Relaxed structures: Fm-3m Cu(111) on Fm-3m ZrB12(111)

13 cells of Cu(111) on 3 of ZrB12(111), with [3-41] along [1-21]; the film is strained by −0.6% and −0.6% in the plane and +0.3% along its normal. The learned potential PET-MAD placed the film on the substrate, for up to three pairs of terminations. DFT then relaxed up to 6 Å on each side of the interface, with the rest of the substrate held and the rest of the film rigid, and the same atoms of each slab alone.

The interface (B108Cu78Zr9), relaxed in r2SCAN+rVV10:
195
Lattice="0 9.0486 0 -7.8363 -4.5243 0 0 0 38.4" pbc="T T F"
B -6.023 -2.548 7.585
B -4.42 -2.548 7.577
B -7.832 0.589 7.584
B -2.608 0.589 7.584
B -7.032 1.977 7.577
B -3.411 1.976 7.585
B -1.808 1.977 7.577
B -5.22 5.113 7.584
B -0.799 6.5 7.585
Zr -5.23 0.005 8.371
Zr -0.006 0.005 8.371
Zr -2.618 4.53 8.371
B -6.971 -2.003 8.826
B -3.48 -2.007 8.828
B -2.613 -0.503 8.826
B -6.092 2.517 8.828
B -4.359 2.521 8.826
B -0.868 2.517 8.828
B -5.225 4.021 8.826
B -0.001 4.021 8.826
B -1.746 7.045 8.826
B -6.957 -3.04 10.282
B -6.068 -1.506 10.284
B -4.383 -1.505 10.284
B -6.952 0.024 10.285
B -3.502 0.024 10.283
B -1.728 0.024 10.285
B -6.11 1.484 10.285
B -4.345 1.484 10.282
B -0.886 1.484 10.285
B -6.996 3.02 10.284
B -3.456 3.019 10.284
B -1.771 3.02 10.284
B -6.114 4.549 10.283
B -4.34 4.548 10.285
B -0.89 4.549 10.283
B -3.498 6.008 10.285
B -1.733 6.008 10.282
B -0.844 7.543 10.284
B -6.951 -0.996 11.734
B -3.498 -0.996 11.733
B -1.726 -0.996 11.734
B -5.225 1.993 11.733
B 0 1.993 11.733
B -6.11 3.528 11.733
B -4.339 3.528 11.734
B -0.886 3.528 11.733
B -2.612 6.518 11.733
Zr -5.224 -3.016 12.414
Zr -2.612 1.508 12.414
Zr 0 6.032 12.414
B -6.111 -0.512 13.099
B -4.338 -0.512 13.099
B -0.886 -0.512 13.099
B -5.224 1.023 13.099
B 0 1.023 13.099
B -6.95 4.013 13.099
B -3.498 4.013 13.099
B -1.726 4.013 13.099
B -2.612 5.548 13.099
B -6.95 -2.989 14.547
B -6.111 -1.535 14.547
B -4.338 -1.535 14.547
B -6.997 0 14.547
B -3.452 0 14.547
B -1.772 0 14.547
B -6.111 1.535 14.547
B -4.338 1.535 14.547
B -0.886 1.535 14.547
B -6.95 2.989 14.547
B -3.498 2.989 14.547
B -1.726 2.989 14.547
B -6.064 4.524 14.547
B -4.385 4.524 14.547
B -0.84 4.524 14.547
B -3.498 6.059 14.547
B -1.726 6.059 14.547
B -0.886 7.514 14.547
B -5.289 -1.005 16
B -0.927 0.426 16.005
B -6.147 0.535 15.992
B -4.391 0.589 16.006
B -2.518 3.512 16.005
B -6.939 4.97 16
B -3.451 5.082 16.001
B -1.687 5.062 15.994
B -0.006 7.978 15.995
Zr -7.827 -1.26 16.68
Zr -5.45 2.915 16.684
Zr -2.42 7.407 16.662
B -5.514 -2.043 17.365
B -1.945 0.745 17.378
B -6.958 1.001 17.38
B -3.607 1.324 17.375
B -2.283 2.473 17.381
B -5.935 5.299 17.37
B -0.882 5.527 17.384
B -4.241 5.786 17.368
B 0.001 7.05 17.386
B -6.957 -2.896 18.503
B -4.261 -1.573 18.491
B -3.385 -0.029 18.471
B -0.896 1.608 18.482
B -3.56 2.946 18.488
B -4.455 4.479 18.512
B -6.999 -0.016 18.841
B -6.086 1.479 18.847
B -1.751 6.077 18.843
B -6.065 -1.453 18.913
B -1.673 0.022 18.939
B -4.386 1.449 18.928
B -6.944 3.014 18.852
B -1.783 3.077 18.936
B -6.161 4.533 18.921
B -0.92 4.535 18.857
B -3.469 5.97 18.92
B -0.857 7.575 18.855
Cu -0.005 6.039 20.368
Cu -6.613 -2.679 20.599
Cu -4.242 -1.974 20.594
Cu -3.517 0.408 20.586
Cu -1.204 1.29 20.594
Cu -3.124 2.848 20.595
Cu -4.817 4.67 20.601
Cu -5.977 -0.215 20.672
Cu -5.463 2.186 20.727
Cu -0.607 3.645 20.734
Cu -7.271 3.99 20.68
Cu -2.432 5.291 20.671
Cu -1.777 7.76 20.736
Cu -5.624 -1.617 22.687
Cu -3.225 -0.939 22.699
Cu -0.821 -0.197 22.718
Cu -7.426 0.15 22.706
Cu -4.994 0.812 22.712
Cu -2.617 1.511 22.705
Cu -0.191 2.211 22.706
Cu -6.865 2.552 22.704
Cu -4.439 3.265 22.703
Cu -2.038 3.923 22.715
Cu -6.238 5.003 22.687
Cu -3.827 5.686 22.686
Cu -1.392 6.361 22.705
Cu -7.646 -3.716 24.775
Cu -5.235 -3.019 24.755
Cu -7.04 -1.277 24.759
Cu -4.632 -0.584 24.769
Cu -2.228 0.112 24.772
Cu -6.436 1.158 24.767
Cu -4.03 1.857 24.771
Cu -1.618 2.545 24.772
Cu -5.846 3.595 24.762
Cu -3.433 4.291 24.773
Cu -1.018 4.98 24.768
Cu -2.826 6.722 24.762
Cu -0.419 7.423 24.769
Cu -6.654 -2.676 26.83
Cu -4.243 -1.98 26.83
Cu -6.051 -0.239 26.83
Cu -3.64 0.457 26.83
Cu -1.229 1.153 26.83
Cu -5.449 2.197 26.83
Cu -3.037 2.893 26.83
Cu -0.626 3.589 26.83
Cu -7.257 3.937 26.83
Cu -4.846 4.633 26.83
Cu -2.435 5.329 26.83
Cu -0.023 6.025 26.83
Cu -1.832 7.765 26.83
Cu -5.641 -1.63 28.87
Cu -3.23 -0.934 28.87
Cu -0.819 -0.238 28.87
Cu -7.449 0.11 28.87
Cu -5.038 0.806 28.87
Cu -2.627 1.502 28.87
Cu -0.216 2.198 28.87
Cu -6.846 2.546 28.87
Cu -4.435 3.242 28.87
Cu -2.024 3.938 28.87
Cu -6.244 4.982 28.87
Cu -3.832 5.678 28.87
Cu -1.421 6.374 28.87
Cu -7.651 -3.718 30.906
Cu -5.24 -3.022 30.906
Cu -7.048 -1.282 30.906
Cu -4.637 -0.586 30.906
Cu -2.226 0.11 30.906
Cu -6.445 1.154 30.906
Cu -4.034 1.85 30.906
Cu -1.623 2.546 30.906
Cu -5.842 3.59 30.906
Cu -3.431 4.286 30.906
Cu -1.02 4.982 30.906
Cu -2.828 6.722 30.906
Cu -0.417 7.418 30.906

The strained slab of Fm-3m Cu(111) alone (Cu78), relaxed in r2SCAN+rVV10:
78
Lattice="0 9.0486 0 -7.8363 -4.5243 0 0 0 24" pbc="T T F"
Cu -6.616 -2.655 6.866
Cu -4.205 -1.958 6.866
Cu -6.013 -0.218 6.866
Cu -3.602 0.478 6.866
Cu -1.19 1.173 6.866
Cu -7.822 1.522 6.866
Cu -5.41 2.218 6.865
Cu -2.999 2.914 6.866
Cu -0.588 3.61 6.866
Cu -7.219 3.958 6.866
Cu -4.807 4.654 6.866
Cu -2.396 5.35 6.867
Cu -1.794 7.786 6.867
Cu -5.607 -1.616 8.91
Cu -3.195 -0.92 8.909
Cu -0.784 -0.225 8.91
Cu -7.415 0.124 8.91
Cu -5.004 0.819 8.909
Cu -2.592 1.516 8.909
Cu -0.181 2.212 8.909
Cu -6.812 2.559 8.909
Cu -4.401 3.256 8.909
Cu -1.99 3.952 8.909
Cu -6.209 4.996 8.909
Cu -3.798 5.692 8.91
Cu -1.387 6.388 8.91
Cu -7.623 -3.712 10.963
Cu -7.021 -1.275 10.963
Cu -4.609 -0.579 10.963
Cu -2.198 0.117 10.963
Cu -6.418 1.161 10.963
Cu -4.007 1.857 10.963
Cu -1.596 2.553 10.963
Cu -5.815 3.597 10.963
Cu -3.404 4.293 10.963
Cu -0.993 4.989 10.963
Cu -5.212 6.033 10.963
Cu -2.801 6.729 10.963
Cu -0.39 7.425 10.963
Cu -6.634 -2.665 13.021
Cu -4.223 -1.969 13.021
Cu -6.031 -0.229 13.021
Cu -3.62 0.467 13.021
Cu -1.209 1.163 13.021
Cu -5.429 2.207 13.021
Cu -3.017 2.903 13.021
Cu -0.606 3.6 13.021
Cu -7.237 3.948 13.021
Cu -4.826 4.644 13.021
Cu -2.415 5.34 13.021
Cu -0.003 6.036 13.021
Cu -1.812 7.776 13.021
Cu -5.621 -1.62 15.06
Cu -3.21 -0.923 15.06
Cu -0.798 -0.227 15.06
Cu -7.429 0.121 15.06
Cu -5.018 0.817 15.06
Cu -2.607 1.513 15.06
Cu -0.196 2.209 15.06
Cu -6.826 2.557 15.06
Cu -4.415 3.253 15.06
Cu -2.004 3.949 15.06
Cu -6.224 4.993 15.06
Cu -3.812 5.689 15.06
Cu -1.401 6.385 15.06
Cu -7.631 -3.708 17.097
Cu -5.22 -3.011 17.097
Cu -7.028 -1.271 17.097
Cu -4.617 -0.575 17.097
Cu -2.206 0.121 17.097
Cu -6.425 1.165 17.097
Cu -4.014 1.861 17.097
Cu -1.603 2.557 17.097
Cu -5.822 3.601 17.097
Cu -3.411 4.297 17.097
Cu -1 4.993 17.097
Cu -2.808 6.733 17.097
Cu -0.397 7.429 17.097

The interface (B108Cu78Zr9), relaxed in r2SCAN+rVV10:
195
Lattice="0 9.0486 0 -7.8363 -4.5243 0 0 0 38.4" pbc="T T F"
B -7.217 -3.152 7.455
B -3.747 -0.105 7.465
B -4.605 1.372 7.455
B -6.359 4.42 7.465
B -1.135 4.419 7.465
B -1.993 5.896 7.455
B -6.308 -1.731 7.746
B -4.581 -1.641 7.721
B -3.696 2.794 7.746
B -7.193 2.884 7.721
B -1.969 2.884 7.721
B -1.084 7.318 7.746
B -7.294 -0.042 7.785
B -2.07 -0.042 7.785
B -6.348 1.421 7.758
B -1.124 1.422 7.758
B -4.682 4.482 7.785
B -3.736 5.946 7.758
B -7.77 -2.527 9.064
B -3.459 -0.945 9.054
B -5.158 1.998 9.064
B -6.071 3.58 9.054
B -0.847 3.58 9.054
B -2.546 6.522 9.064
B -6.957 -1.004 9.181
B -4.345 3.52 9.181
B -1.733 8.044 9.181
Zr -5.274 -3.036 9.9
Zr -2.662 1.488 9.9
Zr -0.049 6.012 9.9
B -7.823 -3.495 10.472
B -6.092 -0.503 10.512
B -4.323 -0.502 10.467
B -5.21 1.029 10.472
B -6.935 4.023 10.467
B -3.48 4.021 10.512
B -1.711 4.023 10.467
B -2.598 5.554 10.472
B -0.868 8.545 10.512
B -6.95 -2.989 11.935
B -6.111 -1.535 11.935
B -4.338 -1.535 11.935
B -6.997 0 11.935
B -3.452 0 11.935
B -1.772 0 11.935
B -6.111 1.535 11.935
B -4.338 1.535 11.935
B -0.886 1.535 11.935
B -6.95 2.989 11.935
B -3.498 2.989 11.935
B -1.726 2.989 11.935
B -6.064 4.524 11.935
B -4.385 4.524 11.935
B -0.84 4.524 11.935
B -3.498 6.059 11.935
B -1.726 6.059 11.935
B -0.886 7.514 11.935
B -6.95 -4.013 13.382
B -5.224 -1.023 13.382
B -6.111 0.512 13.382
B -4.338 0.512 13.382
B -0.886 0.512 13.382
B -2.612 3.501 13.382
B -3.498 5.036 13.382
B -1.726 5.036 13.382
B 0 8.025 13.382
Zr -2.612 -1.508 14.068
Zr -5.224 3.016 14.068
Zr 0 3.016 14.068
B -5.253 -1.997 14.746
B -3.513 1.023 14.725
B -1.745 0.97 14.732
B -2.588 2.525 14.724
B -6.103 5.497 14.749
B -6.967 0.956 14.78
B -7.797 2.536 14.771
B -4.327 5.541 14.755
B -0.915 5.556 14.771
B -7.017 -3.011 16.138
B -4.309 -1.482 16.124
B -3.494 -0.015 16.14
B -4.336 4.463 16.139
B -1.73 -0.055 16.175
B -6.082 1.536 16.227
B -4.399 1.514 16.175
B -0.855 1.487 16.16
B -3.479 3.024 16.151
B -1.698 3.038 16.163
B -0.834 4.49 16.204
B -0.91 7.518 16.212
B -6.051 -1.512 16.297
B -6.905 -0.033 16.269
B -6.968 3.069 16.26
B -6.112 4.547 16.288
B -3.497 5.987 16.303
B -1.792 5.987 16.272
B -6.195 -2.728 17.635
B -4.495 -2.322 17.629
B -2.615 0.492 17.6
B -3.493 2.004 17.604
B -1.743 2.019 17.602
B -4.991 5.046 17.633
B -7.789 0.465 17.745
B -6.96 2.073 17.745
B -0.923 6.507 17.743
Zr -0.159 -0.027 18.157
Zr -5.177 0.123 18.157
Zr -2.526 4.405 18.154
B -7.094 -2.299 18.998
B -3.665 -1.764 18.983
B -2.659 -0.423 19.003
B -0.92 2.433 19.003
B -4.262 2.51 19.009
B -4.905 4.058 18.991
B -7.747 -0.65 19.055
B -6.01 2.67 19.057
B -1.91 7.038 19.055
Cu -2.602 1.505 20.542
Cu -6.074 -1.846 20.708
Cu -4.147 -0.398 20.692
Cu -6.916 0.403 20.72
Cu -0.181 1.124 20.696
Cu -7.345 2.863 20.715
Cu -3.485 3.789 20.692
Cu -5.805 4.707 20.705
Cu -1.431 5.785 20.722
Cu -3.796 6.177 20.695
Cu -1.701 -0.802 20.804
Cu -5.071 1.871 20.805
Cu -1.061 3.452 20.802
Cu -7.613 -2.264 22.802
Cu -3.361 -1.345 22.799
Cu -5.762 -0.557 22.785
Cu -1.586 0.501 22.801
Cu -3.97 1.11 22.793
Cu -6.44 1.833 22.831
Cu -2.255 2.869 22.801
Cu -4.685 3.558 22.803
Cu -7.086 4.313 22.776
Cu -0.403 4.644 22.824
Cu -2.818 5.249 22.773
Cu -5.225 6.016 22.767
Cu -0.982 7.051 22.821
Cu -6.628 -3.391 24.846
Cu -4.812 -1.663 24.846
Cu -4.222 4.949 24.846
Cu -7.208 -0.948 24.853
Cu -3.002 0.075 24.858
Cu -5.415 0.789 24.864
Cu -7.834 1.476 24.877
Cu -1.198 1.831 24.86
Cu -3.618 2.515 24.857
Cu -6.046 3.23 24.856
Cu -1.801 4.25 24.865
Cu -2.41 6.669 24.852
Cu -0.608 8.433 24.862
Cu -6.227 -2.023 26.918
Cu -2.007 -0.979 26.918
Cu -4.419 -0.283 26.918
Cu -6.83 0.413 26.918
Cu -0.199 0.761 26.918
Cu -2.61 1.457 26.918
Cu -5.021 2.153 26.918
Cu -7.433 2.849 26.918
Cu -0.802 3.197 26.918
Cu -3.213 3.893 26.918
Cu -5.624 4.589 26.918
Cu -1.405 5.634 26.918
Cu -3.816 6.33 26.918
Cu -7.639 -2.378 28.958
Cu -3.419 -1.334 28.958
Cu -5.83 -0.638 28.958
Cu -1.611 0.406 28.958
Cu -4.022 1.102 28.958
Cu -6.433 1.798 28.958
Cu -2.214 2.843 28.958
Cu -4.625 3.539 28.958
Cu -7.036 4.235 28.958
Cu -0.405 4.583 28.958
Cu -2.817 5.279 28.958
Cu -5.228 5.975 28.958
Cu -1.008 7.019 28.958
Cu -6.634 -3.421 30.994
Cu -4.826 -1.681 30.994
Cu -7.237 -0.985 30.994
Cu -3.017 0.059 30.994
Cu -5.428 0.755 30.994
Cu -1.209 1.799 30.994
Cu -3.62 2.495 30.994
Cu -6.031 3.191 30.994
Cu -1.812 4.235 30.994
Cu -4.223 4.931 30.994
Cu -0.003 5.975 30.994
Cu -2.415 6.671 30.994
Cu -0.606 8.411 30.994
